Relaxed crystal structures

LaYO3 (Pnma), relaxed in r2SCAN+rVV10:
{"group": "Pnma", "cell": {"a": 6.078, "b": 8.487, "c": 5.869}, "sites": [["La", "4c", 0.0501, 0.25, 0.4843], ["Y", "4a", 0, 0, 0], ["O", "4c", 0.4407, 0.25, 0.6296], ["O", "8d", 0.1935, 0.5687, 0.6916]]}

LaAcO3 (P3m1), relaxed in r2SCAN+rVV10:
{"group": "P3m1", "cell": {"a": 4.011, "c": 6.165}, "sites": [["La", "1b", "1/3", "2/3", 0.232], ["Ac", "1c", "2/3", "1/3", 0.7432], ["O", "1a", 0, 0, -0.0219], ["O", "1b", "1/3", "2/3", 0.6159], ["O", "1c", "2/3", "1/3", 0.3231]]}

La2O3 (P-3m1), relaxed in r2SCAN+rVV10:
{"group": "P-3m1", "cell": {"a": 3.929, "c": 6.074}, "sites": [["La", "2d", "1/3", "2/3", 0.2451], ["O", "1a", 0, 0, 0], ["O", "2d", "1/3", "2/3", 0.6468]]}

LiTaO3 (R-3), relaxed in r2SCAN+rVV10:
{"group": "R-3", "cell": {"a": 5.196, "c": 14.109}, "sites": [["Li", "6c", 0, 0, 0.3586], ["Ta", "6c", 0, 0, 0.1474], ["O", "18f", 0.3164, 0.028, 0.2447]]}

LiPaO3 (R-3), relaxed in r2SCAN+rVV10:
{"group": "R-3", "cell": {"a": 5.836, "c": 13.84}, "sites": [["Li", "6c", 0, 0, 0.369], ["Pa", "6c", 0, 0, 0.1456], ["O", "18f", 0.2975, 0.0117, 0.2441]]}

NaPaO3 (P4/nmm), relaxed in r2SCAN+rVV10:
{"group": "P4/nmm", "origin": 2, "cell": {"a": 3.809, "c": 8.47}, "sites": [["Na", "2c", 0.25, 0.25, 0.5572], ["Pa", "2c", 0.25, 0.25, 0.1702], ["O", "2a", 0.75, 0.25, 0], ["O", "4f", 0.75, 0.25, 0.3053]]}

YBO3 (R-3c), relaxed in r2SCAN+rVV10:
{"group": "R-3c", "cell": {"a": 4.968, "c": 16.539}, "sites": [["Y", "6b", 0, 0, 0], ["B", "6a", 0, 0, 0.25], ["O", "18e", 0.2774, 0, 0.25]]}

LiPaO3 (C2221), relaxed in r2SCAN+rVV10:
{"group": "C222_1", "cell": {"a": 3.833, "b": 15.872, "c": 3.749}, "sites": [["Li", "4a", 0.2039, 0, 0], ["Pa", "4b", 0, 0.341, 0.25], ["O", "4b", 0, 0.583, 0.25], ["O", "4b", 0, 0.7473, 0.25], ["O", "4b", 0, 0.9102, 0.25]]}
